Relaxed surfaces of BaIn (Cmcm)

Miller indices refer to the conventional cell with roughly a = 8.3 Å, b = 12.8 Å, c = 5.6 Å. A slab's termination, or an adsorbate's site, needn't be the most stable one. Unless it was free, the lattice is the bulk crystal's, which may come from another functional.

A (010) slab (12 Ba and 12 In atoms), relaxed in r2SCAN+rVV10:
24
Lattice="5.5214 0 0 0 8.164 0 0 0 32.9123" pbc="T T F"
Ba 4.141 0 7.861
Ba 4.141 4.082 8.533
In 1.38 1.58 9.235
In 1.38 6.584 9.235
In 4.141 1.632 11.088
In 4.141 6.532 11.088
Ba 1.38 4.082 11.779
Ba 1.38 0 12.447
Ba 4.141 4.082 14.173
Ba 4.141 0 14.844
In 1.38 2.474 15.504
In 1.38 5.69 15.504
In 4.141 2.474 17.408
In 4.141 5.69 17.408
Ba 1.38 0 18.068
Ba 1.38 4.082 18.739
Ba 4.141 0 20.465
Ba 4.141 4.082 21.134
In 1.38 1.632 21.825
In 1.38 6.532 21.825
In 4.141 1.58 23.677
In 4.141 6.584 23.677
Ba 1.38 4.082 24.38
Ba 1.38 0 25.051

A (130) slab (12 Ba and 12 In atoms), relaxed in r2SCAN+rVV10:
24
Lattice="5.5214 0 0 0 13.7668 0 0 0 27.292" pbc="T T F"
Ba 4.141 10.305 7.711
In 1.38 12.017 8.588
Ba 1.38 1.54 9.272
In 1.38 9.102 9.673
Ba 4.141 6.498 10.121
In 4.141 12.988 10.085
In 4.141 9.92 11.319
Ba 4.141 2.476 11.836
In 1.38 4.509 11.959
Ba 1.38 11.955 12.069
Ba 1.38 7.951 13.031
In 4.141 5.57 13.576
In 1.38 1.692 13.715
Ba 4.141 13.078 14.261
Ba 4.141 9.074 15.223
In 4.141 2.753 15.333
Ba 1.38 4.786 15.455
In 1.38 11.109 15.973
Ba 1.38 0.764 17.171
In 1.38 8.041 17.207
In 4.141 11.927 17.619
Ba 4.141 5.722 18.02
In 4.141 9.012 18.704
Ba 1.38 10.724 19.581
